Relaxed structures: Sc3RuGa2Zn3

In Sc3RuGa2Zn3, every Sc atom was replaced by La or Lu. Each began in the structure of Sc3RuGa2Zn3, and the atoms and the lattice relaxed within its symmetry.

Sc3RuGa2Zn3 (P-62m), relaxed in SOGGA (VASP):
{"group": "P-62m", "cell": {"a": 6.413, "c": 4.246}, "sites": [["Ga", "2d", "1/3", "2/3", 0.5], ["Ru", "1a", 0, 0, 0], ["Sc", "3f", 0, 0.4113, 0], ["Zn", "3g", 0, 0.7659, 0.5]]}

Sc3RuGa2Zn3 (P-62m), relaxed in r2SCAN-L (VASP):
{"group": "P-62m", "cell": {"a": 6.543, "c": 4.211}, "sites": [["Ga", "2d", "1/3", "2/3", 0.5], ["Ru", "1a", 0, 0, 0], ["Sc", "3f", 0, 0.4086, 0], ["Zn", "3g", 0, 0.7613, 0.5]]}

La3RuGa2Zn3 (P-62m), relaxed in PBEsol (our DFT code):
{"group": "P-62m", "cell": {"a": 6.834, "c": 4.667}, "sites": [["Ga", "2d", "1/3", "2/3", 0.5], ["La", "3f", 0, 0.3964, 0], ["Ru", "1a", 0, 0, 0], ["Zn", "3g", 0, 0.7785, 0.5]]}

La3RuGa2Zn3 (P-62m), relaxed in SOGGA (VASP):
{"group": "P-62m", "cell": {"a": 6.789, "c": 4.658}, "sites": [["Ga", "2d", "1/3", "2/3", 0.5], ["La", "3f", 0, 0.3986, 0], ["Ru", "1a", 0, 0, 0], ["Zn", "3g", 0, 0.7781, 0.5]]}

La3RuGa2Zn3 (P-62m), relaxed in r2SCAN+SOC (our DFT code):
{"group": "P-62m", "cell": {"a": 6.955, "c": 4.719}, "sites": [["Ga", "2d", "1/3", "2/3", 0.5], ["La", "3f", 0, 0.3904, 0], ["Ru", "1a", 0, 0, 0], ["Zn", "3g", 0, 0.7803, 0.5]]}

Lu3RuGa2Zn3 (P-62m), relaxed in PBEsol (our DFT code):
{"group": "P-62m", "cell": {"a": 6.727, "c": 4.166}, "sites": [["Ga", "2d", "1/3", "2/3", 0.5], ["Lu", "3f", 0, 0.4079, 0], ["Ru", "1a", 0, 0, 0], ["Zn", "3g", 0, 0.7635, 0.5]]}

Lu3RuGa2Zn3 (P-62m), relaxed in SOGGA (VASP):
{"group": "P-62m", "cell": {"a": 6.7, "c": 4.176}, "sites": [["Ga", "2d", "1/3", "2/3", 0.5], ["Lu", "3f", 0, 0.4098, 0], ["Ru", "1a", 0, 0, 0], ["Zn", "3g", 0, 0.7645, 0.5]]}

Lu3RuGa2Zn3 (P-62m), relaxed in r2SCAN+SOC (our DFT code):
{"group": "P-62m", "cell": {"a": 6.784, "c": 4.179}, "sites": [["Ga", "2d", "1/3", "2/3", 0.5], ["Lu", "3f", 0, 0.4069, 0], ["Ru", "1a", 0, 0, 0], ["Zn", "3g", 0, 0.763, 0.5]]}

Lu3RuGa2Zn3 (P-62m), relaxed in HSE06 (our DFT code):
{"group": "P-62m", "cell": {"a": 6.859, "c": 4.234}, "sites": [["Ga", "2d", "1/3", "2/3", 0.5], ["Lu", "3f", 0, 0.4029, 0], ["Ru", "1a", 0, 0, 0], ["Zn", "3g", 0, 0.7654, 0.5]]}

Lu3RuGa2Zn3 (P-62m), held on the lattice of Sc3RuGa2Zn3, relaxed in r2SCAN (our DFT code):
{"group": "P-62m", "cell": {"a": 6.495, "c": 4.257}, "sites": [["Ga", "2d", "1/3", "2/3", 0.5], ["Lu", "3f", 0, 0.4144, 0], ["Ru", "1a", 0, 0, 0], ["Zn", "3g", 0, 0.7675, 0.5]]}

Lu3RuGa2Zn3 (P-62m), held on the lattice of Sc3RuGa2Zn3, relaxed in PBEsol (our DFT code):
{"group": "P-62m", "cell": {"a": 6.434, "c": 4.241}, "sites": [["Ga", "2d", "1/3", "2/3", 0.5], ["Lu", "3f", 0, 0.4157, 0], ["Ru", "1a", 0, 0, 0], ["Zn", "3g", 0, 0.7676, 0.5]]}

Lu3RuGa2Zn3 (P-62m), held on the lattice of Sc3RuGa2Zn3, relaxed in SOGGA (VASP):
{"group": "P-62m", "cell": {"a": 6.414, "c": 4.245}, "sites": [["Ga", "2d", "1/3", "2/3", 0.5], ["Lu", "3f", 0, 0.4172, 0], ["Ru", "1a", 0, 0, 0], ["Zn", "3g", 0, 0.7681, 0.5]]}

Lu3RuGa2Zn3 (P-62m), held on the lattice of Sc3RuGa2Zn3, relaxed in r2SCAN+SOC (our DFT code):
{"group": "P-62m", "cell": {"a": 6.495, "c": 4.255}, "sites": [["Ga", "2d", "1/3", "2/3", 0.5], ["Lu", "3f", 0, 0.4148, 0], ["Ru", "1a", 0, 0, 0], ["Zn", "3g", 0, 0.7674, 0.5]]}
